Relaxed point defects in Ho3CuGeS7 (P63)

Each is one defect in a periodic cell, named by the atoms that it adds and removes. Nearby atoms may have rearranged, and its site needn't be the most stable one. Unless it was free, the lattice is the bulk crystal's, which may come from another functional.

S in place of one Ho atom (Cu4Ge4Ho11S29, charge -2, atomic moments summing to 0.8 μB), loosely relaxed in r2SCAN:
48
Lattice="9.7563 0 0 4.8781 8.4492 0 0 0 11.7326" pbc="T T T"
S 5.139 6.353 0.25
Cu 9.758 0.146 0.387
S 1.947 1.215 0.373
S 8.315 1.849 0.854
S 10.144 7.625 1.481
S 11.452 4.414 1.615
S 7.883 4.964 1.562
S 4.939 2.843 1.7
Ge 9.794 5.621 2.434
Ho 2.461 1.933 2.891
Ho 5.378 5.495 2.893
Ho 7.07 1.267 3.178
S 12.95 7.213 3.246
S 6.952 7.635 3.275
Cu 0.072 0.077 3.446
S 9.627 2.279 3.494
S 4.634 0.893 4.415
S 3.325 4.118 4.403
S 6.763 3.69 4.529
S 9.793 5.691 4.66
Ge 4.872 2.885 5.385
Ho 12.24 6.593 5.856
Ho 7.724 7.305 5.859
S 7.718 0.874 6.038
Ho 9.396 3.045 6.043
S 1.864 1.331 6.209
S 5.167 6.302 6.156
Cu 0.033 0.058 6.26
S 10.021 7.692 7.319
S 11.378 4.464 7.384
S 7.908 4.951 7.408
S 4.825 2.855 7.577
Ge 9.783 5.717 8.342
Ho 6.888 1.217 8.668
Ho 2.316 1.89 8.839
S 9.423 2.192 8.788
Ho 5.301 5.435 8.804
S 12.84 7.058 8.918
Cu 9.697 0.008 9.01
S 6.868 7.608 9.107
S 4.584 0.854 10.241
S 6.716 3.605 10.265
S 3.262 4.035 10.299
S 9.751 5.637 10.498
S 7.685 0.493 11.196
Ge 4.902 2.826 11.22
Ho 12.146 6.32 11.645
Ho 7.807 7.247 11.73

S in place of one Ho atom (Cu4Ge4Ho11S29, charge -4, atomic moments summing to 0.7 μB), loosely relaxed in r2SCAN:
48
Lattice="9.7563 0 0 4.8781 8.4492 0 0 0 11.7326" pbc="T T T"
S 5.103 6.382 0.268
S 2.18 1.231 0.361
Cu 0.316 0.089 0.717
S 8.449 1.56 0.817
S 7.841 4.925 1.522
S 10.087 7.566 1.483
S 11.468 4.441 1.566
S 5.025 2.928 1.887
Ge 9.755 5.566 2.4
Ho 2.556 1.94 2.847
Ho 5.343 5.489 2.888
Ho 7.115 1.392 3.12
S 12.921 7.256 3.301
S 6.959 7.636 3.308
Cu 0.084 0.094 3.484
S 9.695 2.306 3.499
S 4.671 0.88 4.421
S 3.311 4.132 4.425
S 6.802 3.733 4.581
S 9.777 5.669 4.64
Ge 4.888 2.891 5.36
Ho 12.236 6.598 5.85
Ho 7.718 7.291 5.873
S 7.731 0.899 6.046
Ho 9.401 3.04 6.043
S 5.16 6.301 6.141
S 1.868 1.328 6.226
Cu 0.034 0.058 6.264
S 10.041 7.655 7.255
S 11.375 4.451 7.36
S 7.922 4.937 7.39
S 4.82 2.87 7.545
Ge 9.787 5.708 8.331
Ho 6.871 1.246 8.698
Ho 2.316 1.948 8.842
Ho 5.232 5.406 8.803
S 9.419 2.182 8.878
S 12.829 7.095 8.896
Cu 9.685 0.011 9.018
S 6.828 7.564 9.05
S 4.483 0.76 9.956
S 6.684 3.659 10.185
S 3.266 4.063 10.283
S 9.777 5.61 10.484
Ge 4.932 2.674 11.243
S 7.018 0.707 11.348
Ho 12.165 6.433 11.606
Ho 7.81 7.217 11.64

S in place of one Cu atom (Cu3Ge4Ho12S29, charge +3), loosely relaxed in r2SCAN:
48
Lattice="9.7563 0 0 4.8781 8.4492 0 0 0 11.7326" pbc="T T T"
S 7.951 0.781 0.343
S 1.579 1.181 0.34
S 5.104 6.488 0.33
S 4.886 8.444 1.115
S 11.319 4.366 1.452
S 7.867 4.891 1.478
S 10.057 7.629 1.455
S 4.871 2.807 1.743
Ge 9.753 5.636 2.437
Ho 6.922 1.183 3.084
Ho 2.441 1.874 3.093
Ho 5.295 5.399 3.088
S 9.497 2.201 3.248
S 12.838 7.099 3.221
S 6.932 7.57 3.211
Cu 4.871 8.433 3.52
S 4.624 0.797 4.456
S 6.752 3.59 4.49
S 3.275 4.042 4.469
S 9.762 5.631 4.624
Ge 4.878 2.802 5.393
Ho 12.183 6.584 5.84
Ho 7.718 7.262 5.842
Ho 9.353 3.038 5.862
S 7.726 0.869 6.079
S 1.79 1.32 6.091
S 5.137 6.255 6.069
Cu 0.006 0.004 6.235
S 11.373 4.413 7.339
S 10.008 7.661 7.33
S 7.881 4.853 7.361
S 4.863 2.809 7.584
Ge 9.759 5.649 8.21
Ho 6.917 1.176 8.649
Ho 5.285 5.42 8.645
Ho 2.433 1.868 8.652
S 9.498 2.184 9.037
S 12.848 7.125 9.081
S 6.9 7.574 9.053
Cu 14.626 8.438 9.1
S 4.628 0.808 10.328
S 6.734 3.578 10.335
S 3.283 4.026 10.335
S 9.759 5.641 10.42
Ge 4.877 2.801 11.285
Ho 9.304 3.215 11.589
Ho 12.063 6.459 11.609
Ho 7.886 7.221 11.605

S in place of one Cu atom (Cu3Ge4Ho12S29, charge +2, atomic moments summing to 0.7 μB), loosely relaxed in r2SCAN:
48
Lattice="9.7563 0 0 4.8781 8.4492 0 0 0 11.7326" pbc="T T T"
S 7.781 0.851 0.326
S 1.768 1.311 0.323
S 5.112 6.293 0.317
S 4.889 8.439 0.776
S 11.32 4.384 1.476
S 7.872 4.892 1.495
S 10.046 7.636 1.472
S 4.867 2.803 1.741
Ge 9.749 5.646 2.451
Ho 6.931 1.176 3.057
Ho 2.431 1.859 3.058
Ho 5.284 5.411 3.063
S 9.494 2.197 3.23
S 12.833 7.102 3.224
S 6.926 7.567 3.212
Cu 4.869 8.431 3.318
S 4.623 0.796 4.457
S 6.746 3.588 4.487
S 3.273 4.034 4.466
S 9.759 5.633 4.639
Ge 4.874 2.799 5.398
Ho 9.355 3.026 5.85
Ho 12.189 6.586 5.834
Ho 7.706 7.267 5.842
S 7.728 0.872 6.112
S 1.788 1.317 6.13
S 5.132 6.253 6.101
Cu 0.004 0.002 6.212
S 10.01 7.654 7.343
S 11.367 4.413 7.35
S 7.886 4.852 7.372
S 4.864 2.806 7.591
Ge 9.759 5.647 8.24
Ho 6.928 1.176 8.704
Ho 2.432 1.864 8.715
Ho 5.286 5.425 8.701
S 9.501 2.186 9.08
S 12.854 7.13 9.112
S 6.9 7.572 9.085
Cu 4.875 8.442 9.144
S 4.636 0.804 10.319
S 6.736 3.587 10.336
S 3.286 4.029 10.324
S 9.758 5.637 10.453
Ge 4.876 2.8 11.28
Ho 9.308 3.178 11.642
Ho 7.854 7.243 11.645
Ho 12.089 6.479 11.653

S in place of one Ge atom (Cu4Ge3Ho12S29, charge +2), loosely relaxed in r2SCAN:
48
Lattice="9.7563 0 0 4.8781 8.4492 0 0 0 11.7326" pbc="T T T"
S 7.705 0.832 0.347
S 5.185 6.27 0.341
S 1.763 1.369 0.36
Cu 9.762 0.018 0.503
S 11.224 4.453 1.51
S 7.987 4.927 1.535
S 9.997 7.5 1.521
S 4.872 2.806 1.749
S 9.737 5.639 2.374
Ho 6.984 1.225 3.013
Ho 2.442 1.804 3.021
Ho 5.234 5.449 3.023
S 9.521 2.187 3.249
S 12.832 7.138 3.241
S 6.904 7.57 3.243
Cu 4.87 8.435 3.376
S 4.65 0.797 4.447
S 9.753 5.634 4.419
S 6.746 3.612 4.477
S 3.27 4.029 4.452
Ge 4.881 2.804 5.395
Ho 9.324 2.972 5.875
Ho 12.256 6.593 5.86
Ho 7.673 7.324 5.869
S 5.141 6.262 6.129
S 7.728 0.864 6.15
S 1.783 1.327 6.162
Cu 0.005 0.005 6.297
S 11.329 4.431 7.295
S 7.911 4.877 7.322
S 10.014 7.621 7.297
S 4.868 2.809 7.599
Ge 9.756 5.65 8.296
Ho 6.921 1.17 8.772
Ho 2.433 1.871 8.777
Ho 5.291 5.417 8.764
S 9.495 2.181 9.048
S 6.903 7.586 9.047
S 12.863 7.124 9.082
Cu 4.875 8.442 9.226
S 4.636 0.792 10.344
S 3.278 4.037 10.346
S 6.749 3.606 10.364
S 9.766 5.64 10.497
Ge 4.882 2.803 11.284
Ho 9.306 2.966 11.625
Ho 12.276 6.581 11.647
Ho 7.667 7.338 11.624

S in place of one Ge atom (Cu4Ge3Ho12S29, charge +1, atomic moments summing to 0.7 μB), loosely relaxed in r2SCAN:
48
Lattice="9.7563 0 0 4.8781 8.4492 0 0 0 11.7326" pbc="T T T"
S 7.721 0.859 0.34
S 5.157 6.258 0.34
S 1.782 1.335 0.362
Cu 0.008 0.006 0.506
S 11.268 4.459 1.406
S 8.002 4.913 1.45
S 9.999 7.529 1.411
S 4.869 2.807 1.738
S 9.761 5.648 2.282
Ho 6.988 1.232 3
Ho 2.447 1.789 3.014
Ho 5.211 5.452 3.022
S 9.533 2.202 3.24
S 12.813 7.147 3.248
S 6.904 7.545 3.245
Cu 14.626 8.44 3.381
S 4.665 0.787 4.434
S 3.254 4.015 4.442
S 6.742 3.629 4.46
S 9.75 5.634 4.826
Ge 4.882 2.802 5.368
Ho 9.374 3.039 5.879
Ho 12.161 6.613 5.873
Ho 7.695 7.24 5.882
S 7.733 0.895 6.149
S 5.106 6.255 6.132
S 1.801 1.311 6.16
Cu 9.76 0.009 6.263
S 11.366 4.422 7.386
S 7.881 4.839 7.414
S 9.993 7.662 7.387
S 4.868 2.809 7.574
Ge 9.751 5.649 8.31
Ho 5.279 5.412 8.75
Ho 6.923 1.186 8.761
Ho 2.441 1.868 8.757
S 6.894 7.575 9.041
S 9.507 2.179 9.053
S 12.856 7.137 9.072
Cu 4.874 8.441 9.222
S 4.631 0.805 10.315
S 6.739 3.602 10.347
S 3.281 4.032 10.319
S 9.762 5.636 10.493
Ge 4.879 2.804 11.271
Ho 9.343 2.971 11.625
Ho 12.258 6.602 11.63
Ho 7.664 7.307 11.613

Ho in place of one S atom (Cu4Ge4Ho13S27, charge +1), loosely relaxed in r2SCAN:
48
Lattice="9.7563 0 0 4.8781 8.4492 0 0 0 11.7326" pbc="T T T"
Ho 9.554 3.122 0.049
Ho 7.844 7.234 0.004
S 5.112 6.358 0.115
S 7.877 1.038 0.363
S 1.907 1.313 0.434
Cu 0.094 0.066 0.492
S 7.807 4.796 1.165
S 12.044 4.665 1.313
S 10.155 7.799 1.476
S 4.834 2.677 1.709
Ho 4.798 5.287 2.606
Ge 10.849 5.964 2.684
Ho 6.864 1.268 2.917
Ho 2.477 1.705 3.041
S 9.552 2.369 3.423
S 6.754 7.365 3.422
Cu 9.709 0.096 3.516
Ho 8.345 5.125 3.552
S 12.719 7.217 3.596
S 6.415 3.666 4.35
S 3.058 3.997 4.486
S 4.62 0.763 4.556
Ge 4.652 2.787 5.429
S 9.793 5.992 5.415
S 7.719 1.024 6.247
Cu 9.726 0.075 6.343
S 1.828 1.299 6.267
Ho 9.612 3.129 6.336
S 5.094 6.3 6.317
Ho 12.252 6.68 6.299
Ho 7.585 7.215 6.417
S 4.887 2.844 7.589
S 7.838 4.752 7.637
S 11.449 4.501 7.675
Ge 9.751 6.016 8.342
Ho 7.075 1.444 8.809
Ho 2.532 1.908 8.842
Ho 5.311 5.417 8.909
S 12.787 7.295 8.982
S 6.962 7.614 9.106
Cu 0.032 0.015 9.216
S 9.63 2.224 9.174
S 4.744 0.745 10.213
S 6.726 3.611 10.342
S 3.345 3.992 10.269
S 9.819 5.635 10.585
Ge 4.906 2.738 11.228
Ho 12.133 6.845 11.509

Ho in place of one S atom (Cu4Ge4Ho13S27, charge +3), loosely relaxed in r2SCAN:
48
Lattice="9.7563 0 0 4.8781 8.4492 0 0 0 11.7326" pbc="T T T"
Ho 12.247 6.628 0.215
S 8.025 1.27 0.433
S 2.018 1.134 0.586
S 5.394 6.153 0.557
Cu 4.975 8.399 0.675
Ho 7.211 3.789 1.184
S 10.049 7.654 1.492
S 11.485 4.472 1.644
S 4.87 2.779 1.715
Ge 9.533 5.535 2.307
Ho 6.852 1.035 3.157
Ho 2.363 1.834 3.171
S 9.414 2.29 3.235
S 12.788 7.179 3.222
Ho 5.049 5.616 3.312
Cu 9.706 0.079 3.383
S 6.849 7.547 3.376
S 6.737 3.666 4.287
S 4.587 0.826 4.517
S 3.187 4.035 4.547
S 9.709 5.675 4.578
Ge 4.874 2.857 5.364
Ho 12.05 6.604 5.837
Ho 9.366 3.106 5.857
Ho 7.682 7.2 5.932
S 1.732 1.305 6.034
S 7.688 0.913 6.109
Cu 9.698 0.017 6.231
S 5.029 6.266 6.151
S 11.372 4.465 7.38
S 9.999 7.63 7.432
S 7.867 4.809 7.455
S 4.972 2.869 7.557
Ge 9.738 5.615 8.355
Ho 2.517 1.804 8.507
Ho 7.01 1.184 8.748
Ho 5.196 5.486 8.733
S 9.605 2.184 8.994
S 6.903 7.555 9.033
Cu 0.044 0.023 9.377
S 12.882 7.183 9.354
S 4.656 0.766 10.192
S 6.573 3.626 10.331
S 3.069 3.911 10.32
S 9.779 5.579 10.59
Ge 4.69 2.705 11.211
Ho 10.305 2.987 11.454
Ho 7.902 7.347 11.593

Ho in place of one S atom (Cu4Ge4Ho13S27, charge +5), loosely relaxed in r2SCAN:
48
Lattice="9.7563 0 0 4.8781 8.4492 0 0 0 11.7326" pbc="T T T"
S 1.864 1.426 0.051
S 5.172 6.305 0.247
Cu 5.293 8.414 0.968
S 10.032 7.83 1.236
S 7.919 5.175 1.483
S 8.541 1.442 1.594
S 11.086 4.198 1.595
S 4.988 2.838 1.692
Ge 9.985 6.012 2.451
Ho 2.645 1.806 2.619
Ho 5.232 5.475 2.899
S 12.606 6.904 3.035
Ho 6.466 0.874 3.089
Ho 8.747 3.484 3.134
S 6.545 7.816 3.256
Cu 9.336 0.154 3.44
S 3.14 3.953 4.333
S 6.564 3.537 4.447
S 4.322 0.722 4.508
S 9.644 5.587 4.63
Ge 4.646 2.747 5.385
S 7.867 0.863 5.609
Ho 12.235 6.44 5.733
Ho 7.633 7.268 5.979
S 5.102 6.152 6.078
Cu 4.898 8.351 6.062
S 1.763 1.276 6.286
Ho 9.531 2.89 6.524
S 10.116 7.662 7.24
S 7.977 4.888 7.415
S 4.852 2.792 7.548
S 11.518 4.459 7.467
Ge 9.873 5.717 8.278
Ho 6.853 1.094 8.565
Ho 5.272 5.386 8.75
Ho 2.511 1.818 8.853
S 6.921 7.544 8.899
S 9.468 2.093 8.99
S 12.84 7.182 9.202
Cu 4.903 8.377 9.188
S 4.769 0.748 10.278
S 6.812 3.454 10.257
S 3.359 4.02 10.326
S 9.837 5.705 10.477
Ge 4.95 2.753 11.233
Ho 9.341 3.186 11.402
Ho 7.716 7.342 11.42
Ho 12.323 6.331 11.669

Ho in place of one S atom (Cu4Ge4Ho13S27, charge -1), loosely relaxed in r2SCAN:
48
Lattice="9.7563 0 0 4.8781 8.4492 0 0 0 11.7326" pbc="T T T"
Ho 12.173 6.478 0.111
S 7.746 0.919 0.211
S 5.083 6.29 0.223
S 1.82 1.246 0.283
Cu 9.746 0.04 0.531
S 9.984 7.854 1.118
S 7.663 4.772 1.168
S 11.21 4.24 1.558
S 4.828 2.794 1.7
Ho 6.716 1.03 2.757
Ho 5.31 5.326 2.828
Ho 2.516 1.86 2.9
Ge 9.11 6.736 2.879
Ho 9.135 3.954 3.066
S 13.008 7.254 3.146
S 6.753 7.592 3.246
Cu 9.6 0.741 3.302
S 4.695 0.118 4.249
S 6.834 3.493 4.322
S 3.32 4.107 4.342
S 9.845 5.295 5.132
Ge 4.799 2.573 5.386
Ho 12.22 6.554 5.748
Ho 7.741 7.117 5.993
S 1.954 1.268 6.119
Cu 4.995 8.436 6.148
S 7.81 0.818 6.2
S 5.143 6.231 6.173
Ho 9.511 2.896 6.352
S 10.084 7.618 7.394
S 11.57 4.416 7.535
S 7.922 4.787 7.575
S 4.94 2.938 7.657
Ge 9.862 5.618 8.34
Ho 2.575 1.898 8.74
Ho 6.91 1.134 8.783
Ho 5.201 5.407 8.842
S 9.581 2.15 9.005
S 6.918 7.559 8.96
S 12.843 7.137 9.225
Cu 4.893 8.409 9.207
S 4.598 0.791 10.193
S 6.715 3.528 10.24
S 3.264 4.002 10.377
S 9.811 5.619 10.524
Ge 4.884 2.748 11.226
Ho 9.379 3.028 11.54
Ho 7.672 7.221 11.532

Ho in place of one S atom (Cu4Ge4Ho13S27, charge -3), loosely relaxed in r2SCAN:
48
Lattice="9.7563 0 0 4.8781 8.4492 0 0 0 11.7326" pbc="T T T"
S 1.864 1.272 0.013
Ho 12.27 6.516 0.116
S 7.75 0.976 0.432
S 5.149 6.427 0.469
Cu 9.808 0.208 0.746
S 9.824 8.124 1.141
S 11.271 4.215 1.237
S 7.832 4.966 1.349
S 4.951 3.082 2.242
Ho 2.708 1.74 2.562
Ge 9.134 6.683 2.708
Ho 6.852 1.121 3.039
Ho 5.483 5.459 3.048
Ho 9.605 3.896 3.14
S 12.902 7.047 3.175
Cu 9.717 0.546 3.36
S 6.96 7.637 3.416
S 7.336 3.377 4.415
S 4.624 0.75 4.474
S 2.151 3.515 4.473
Ge 4.738 3.044 5.069
S 9.678 5.499 5.132
Ho 12.115 6.412 5.728
S 5.085 5.997 5.994
S 7.803 0.658 6.093
Ho 7.712 7.072 6.13
Ho 9.641 2.826 6.226
Cu 4.924 8.219 6.2
S 1.843 1.016 6.448
S 10.145 7.546 7.319
S 4.879 2.708 7.48
S 7.962 4.664 7.53
S 11.545 4.36 7.551
Ge 9.849 5.584 8.322
Ho 6.844 1.117 8.678
Ho 5.223 5.105 8.723
Ho 2.58 1.88 8.899
S 6.851 7.278 8.917
S 9.546 2.061 8.972
Cu 4.918 8.312 9.153
S 12.842 7.114 9.269
S 4.588 0.553 9.943
S 6.765 3.464 10.223
S 3.428 4.007 10.359
S 9.837 5.627 10.507
Ge 4.955 2.484 11.423
Ho 9.275 3.064 11.436
Ho 7.718 7.214 11.395

Ho in place of one S atom (Cu4Ge4Ho13S27, charge +2, atomic moments summing to 0.8 μB), loosely relaxed in r2SCAN:
48
Lattice="9.7563 0 0 4.8781 8.4492 0 0 0 11.7326" pbc="T T T"
Ho 12.247 6.699 0.191
S 7.966 1.093 0.418
S 1.995 1.19 0.545
S 5.405 6.153 0.533
Cu 5.008 8.377 0.64
Ho 7.284 3.949 1.239
S 10.05 7.688 1.501
S 11.505 4.512 1.608
S 4.877 2.781 1.716
Ge 9.58 5.566 2.307
Ho 6.858 1.062 3.043
Ho 2.391 1.806 3.133
S 9.443 2.282 3.208
Ho 4.997 5.56 3.246
S 12.779 7.187 3.277
Cu 9.709 0.067 3.388
S 6.837 7.505 3.351
S 6.742 3.66 4.292
S 4.617 0.804 4.499
S 3.184 4.003 4.552
S 9.731 5.677 4.591
Ge 4.885 2.831 5.357
Ho 9.374 3.094 5.845
Ho 12.06 6.629 5.868
Ho 7.677 7.185 5.914
S 7.71 0.922 6.145
S 1.752 1.293 6.054
Cu 9.717 0.005 6.246
S 5.029 6.25 6.162
S 11.359 4.46 7.386
S 7.867 4.804 7.444
S 9.979 7.637 7.431
S 4.964 2.847 7.554
Ge 9.728 5.622 8.361
Ho 2.503 1.811 8.562
Ho 7.017 1.191 8.776
Ho 5.204 5.45 8.759
S 9.598 2.175 9.011
S 6.897 7.548 9.052
S 12.869 7.165 9.306
Cu 0.032 0.004 9.375
S 4.661 0.78 10.203
S 3.102 3.931 10.308
S 6.614 3.61 10.368
S 9.763 5.608 10.588
Ge 4.709 2.73 11.222
Ho 10.069 2.99 11.536
Ho 7.902 7.395 11.615

Ho in place of one S atom (Cu4Ge4Ho13S27, charge +4, atomic moments summing to 0.7 μB), loosely relaxed in r2SCAN:
48
Lattice="9.7563 0 0 4.8781 8.4492 0 0 0 11.7326" pbc="T T T"
S 1.822 1.444 0.054
S 4.968 6.412 0.213
Cu 0.16 0.09 0.667
S 10.429 7.913 1.079
S 7.651 5.005 1.155
S 11.245 4.322 1.506
S 4.889 2.748 1.666
S 9.019 1.656 2.119
Ge 10.645 6.307 2.632
Ho 2.52 1.79 2.71
Ho 5.272 5.324 2.756
Ho 8.886 4.075 3.025
Ho 6.657 1.032 3.097
S 6.835 7.545 3.138
Cu 14.547 8.322 3.314
S 12.693 6.987 3.444
S 3.233 3.943 4.306
S 4.429 0.684 4.421
S 6.704 3.527 4.424
S 9.786 5.499 4.977
Ge 4.727 2.714 5.32
S 7.688 0.835 5.949
Ho 7.6 7.221 5.897
S 1.689 1.294 6.096
S 5.088 6.186 6.099
Ho 12.169 6.506 6.102
Cu 14.582 8.384 6.069
Ho 9.373 2.916 6.404
S 7.803 4.845 7.443
S 9.91 7.656 7.366
S 4.79 2.78 7.491
S 11.361 4.371 7.566
Ge 9.687 5.66 8.299
Ho 6.789 1.106 8.537
Ho 5.311 5.368 8.738
Ho 2.412 1.778 8.767
S 9.408 2.086 8.996
S 12.789 7.103 8.964
S 6.847 7.545 9.016
Cu 14.567 8.366 9.255
S 4.646 0.727 10.197
S 6.762 3.348 10.231
S 3.354 3.953 10.212
S 9.671 5.651 10.481
Ge 4.892 2.686 11.202
Ho 12.194 6.244 11.385
Ho 9.286 3.159 11.459
Ho 7.737 7.374 11.578

Ho in place of one S atom (Cu4Ge4Ho13S27, charge -2, atomic moments summing to 0.7 μB), loosely relaxed in r2SCAN:
48
Lattice="9.7563 0 0 4.8781 8.4492 0 0 0 11.7326" pbc="T T T"
S 7.688 0.831 0.071
Ho 12.163 6.457 0.085
S 1.815 1.251 0.241
S 5.075 6.302 0.237
Cu 9.725 0.063 0.504
S 9.986 7.823 1.112
S 7.647 4.824 1.197
S 11.206 4.256 1.56
S 4.803 2.808 1.692
Ho 6.746 1.052 2.641
Ho 5.313 5.331 2.842
Ho 2.449 1.893 2.895
Ge 9.071 6.759 2.899
Ho 9.137 3.925 3.087
S 12.995 7.269 3.156
Cu 9.579 0.798 3.269
S 6.716 7.631 3.264
S 4.682 0.203 4.208
S 6.832 3.465 4.313
S 3.345 4.09 4.349
S 9.87 5.327 5.129
Ge 4.816 2.548 5.425
Ho 12.246 6.556 5.769
Ho 7.768 7.134 5.984
Cu 5.022 8.436 6.136
S 7.833 0.805 6.243
S 1.998 1.253 6.18
S 5.172 6.222 6.167
Ho 9.547 2.888 6.322
S 10.098 7.617 7.402
S 11.569 4.396 7.535
S 7.927 4.778 7.551
S 4.952 2.933 7.712
Ge 9.859 5.603 8.329
Ho 6.935 1.122 8.831
Ho 2.55 1.896 8.79
Ho 5.227 5.397 8.842
S 9.575 2.142 9.031
S 6.93 7.543 8.966
S 12.871 7.095 9.174
Cu 4.903 8.4 9.192
S 4.589 0.791 10.201
S 6.727 3.531 10.266
S 3.273 4.02 10.378
S 9.795 5.59 10.516
Ge 4.88 2.754 11.227
Ho 7.678 7.225 11.538
Ho 9.31 3.008 11.629

Ho in place of one S atom (Cu4Ge4Ho13S27, charge -4, atomic moments summing to 0.6 μB), relaxed in r2SCAN:
48
Lattice="9.7563 0 0 4.8781 8.4492 0 0 0 11.7326" pbc="T T T"
S 1.898 1.255 0.031
S 7.717 0.852 0.096
Ho 12.233 6.471 0.056
S 5.144 6.457 0.422
Cu 9.782 0.248 0.723
S 9.962 8.02 1.057
S 11.283 4.206 1.263
S 7.877 5.13 1.508
S 4.967 3.223 2.251
Ho 2.716 1.844 2.562
Ho 6.876 1.183 2.678
Ge 9.158 6.891 2.881
Ho 5.446 5.649 2.969
Ho 9.581 3.794 3.131
S 12.872 7.127 3.155
Cu 9.719 0.68 3.309
S 6.843 7.821 3.496
S 4.76 0.719 4.344
S 7.365 3.196 4.448
S 2.123 3.547 4.487
Ge 4.926 2.997 5.069
S 9.597 5.467 5.111
Ho 12.066 6.433 5.708
S 5.06 5.966 5.966
Ho 9.613 2.759 6.236
Ho 7.669 7.026 6.171
Cu 4.946 8.196 6.239
S 7.818 0.6 6.294
S 1.885 0.999 6.472
S 10.114 7.519 7.338
S 4.957 2.67 7.514
S 11.509 4.34 7.516
S 7.933 4.596 7.546
Ge 9.818 5.543 8.311
Ho 5.223 5.081 8.722
Ho 6.907 1.086 8.845
Ho 2.572 1.891 8.9
S 6.847 7.234 8.935
S 9.567 2.045 9.032
Cu 4.917 8.289 9.104
S 12.872 7.016 9.207
S 4.541 0.541 9.929
S 6.727 3.52 10.35
S 3.414 3.994 10.361
S 9.81 5.583 10.501
Ho 7.746 7.209 11.429
Ge 4.891 2.453 11.459
Ho 9.215 3.078 11.541

Ho in place of one Ge atom (Cu4Ge3Ho13S28, charge -1), loosely relaxed in r2SCAN:
48
Lattice="9.7563 0 0 4.8781 8.4492 0 0 0 11.7326" pbc="T T T"
S 7.762 0.911 0.243
S 5.084 6.269 0.242
S 1.801 1.278 0.257
Cu 0.006 0.007 0.408
S 11.515 4.322 1.349
S 10.01 7.836 1.331
S 7.735 4.762 1.378
S 4.874 2.82 1.685
Ho 9.764 5.659 2.604
Ho 6.903 1.194 2.831
Ho 2.453 1.883 2.844
Ho 5.289 5.39 2.835
S 6.916 7.527 3.245
S 9.531 2.204 3.255
S 12.801 7.147 3.285
Cu 4.875 8.435 3.389
S 4.628 0.804 4.389
S 6.749 3.593 4.42
S 3.288 4.037 4.396
S 9.757 5.623 5.086
Ge 4.883 2.803 5.336
Ho 9.388 3.024 5.959
Ho 12.171 6.624 5.959
Ho 7.682 7.231 5.957
S 7.732 0.891 6.189
S 1.798 1.304 6.191
S 5.111 6.254 6.182
Cu 0.003 0.005 6.303
S 4.868 2.807 7.533
S 11.395 4.399 7.469
S 7.86 4.826 7.489
S 9.994 7.685 7.462
Ge 9.754 5.643 8.341
Ho 6.922 1.183 8.788
Ho 2.442 1.873 8.791
Ho 5.29 5.419 8.792
S 9.51 2.186 9.07
S 12.841 7.136 9.088
S 6.901 7.569 9.069
Cu 4.873 8.439 9.212
S 4.612 0.839 10.229
S 3.315 4.041 10.232
S 6.733 3.571 10.257
S 9.757 5.637 10.53
Ge 4.883 2.811 11.219
Ho 9.371 3.053 11.707
Ho 12.164 6.597 11.705
Ho 7.712 7.246 11.712

Cu in place of one S atom (Cu5Ge4Ho12S27, charge +1), loosely relaxed in r2SCAN:
48
Lattice="9.7563 0 0 4.8781 8.4492 0 0 0 11.7326" pbc="T T T"
Ho 12.199 6.563 0.113
S 7.835 0.82 0.336
S 1.866 1.333 0.351
S 5.371 6.2 0.46
Cu 4.999 8.389 0.545
Cu 7.285 4.793 0.941
S 11.246 4.413 1.535
S 9.944 7.571 1.471
S 4.979 2.911 1.752
Ge 9.336 5.484 2.231
Ho 6.919 1.196 2.928
Ho 2.417 1.84 2.998
S 9.477 2.195 3.196
Ho 5.14 5.507 3.158
S 12.778 7.143 3.198
S 6.863 7.565 3.303
Cu 9.704 0 3.35
S 4.642 0.809 4.435
S 6.745 3.626 4.433
S 3.234 4.001 4.493
S 9.62 5.599 4.497
Ge 4.899 2.805 5.388
Ho 9.344 3.063 5.806
Ho 12.103 6.592 5.778
Ho 7.698 7.242 5.884
S 1.78 1.321 6.13
S 5.066 6.254 6.138
S 7.733 0.886 6.163
Cu 9.753 0.008 6.267
S 11.351 4.435 7.33
S 7.887 4.823 7.42
S 10.027 7.623 7.364
S 4.949 2.822 7.596
Ge 9.757 5.629 8.321
Ho 2.486 1.91 8.701
Ho 7.052 1.162 8.797
Ho 5.313 5.446 8.758
S 6.962 7.608 8.998
S 9.577 2.183 9.117
S 12.908 7.14 9.222
Cu 4.941 8.438 9.288
S 4.709 0.887 10.262
S 3.344 4.077 10.311
S 6.846 3.707 10.545
S 9.793 5.622 10.53
Ge 4.905 2.851 11.286
Ho 7.853 7.469 11.559
Ho 9.504 2.946 11.718

Cu in place of one S atom (Cu5Ge4Ho12S27, charge +3), loosely relaxed in r2SCAN:
48
Lattice="9.7563 0 0 4.8781 8.4492 0 0 0 11.7326" pbc="T T T"
Ho 12.272 6.709 0.023
S 5.139 6.236 0.216
S 1.872 1.301 0.361
Cu 5 8.391 0.496
S 7.932 1.058 0.664
S 7.77 4.926 1.449
S 10.023 7.503 1.569
S 4.966 2.785 1.726
S 10.799 3.765 1.909
Cu 9.672 1.794 2.02
Ge 9.571 5.547 2.576
Ho 2.751 1.79 2.931
Ho 5.37 5.358 2.86
Ho 6.746 1.02 3.094
S 12.801 7.022 3.147
S 6.869 7.654 3.296
Cu 4.812 8.214 3.65
S 6.859 3.559 4.418
S 3.375 4.044 4.388
S 4.609 0.783 4.597
S 9.654 5.624 4.757
Ge 4.958 2.862 5.39
Ho 12.207 6.543 5.786
S 7.771 0.869 5.905
Ho 7.661 7.324 5.992
S 1.739 1.435 6.098
Ho 9.338 3.117 6.136
S 5.112 6.284 6.194
Cu 0.022 0.038 6.253
S 10.077 7.695 7.343
S 11.44 4.49 7.424
S 7.922 4.953 7.528
S 4.89 2.906 7.577
Ge 9.846 5.735 8.349
Ho 6.856 1.201 8.612
Ho 2.476 1.92 8.729
S 9.466 2.241 8.899
Ho 5.232 5.505 8.863
S 6.908 7.658 9.023
Cu 9.765 0.076 9.2
S 12.839 7.269 9.22
S 4.699 0.789 10.311
S 6.7 3.566 10.261
S 3.226 4.028 10.405
S 9.878 5.761 10.557
Ge 4.861 2.78 11.257
Ho 9.178 3.255 11.386
Ho 7.739 7.299 11.65
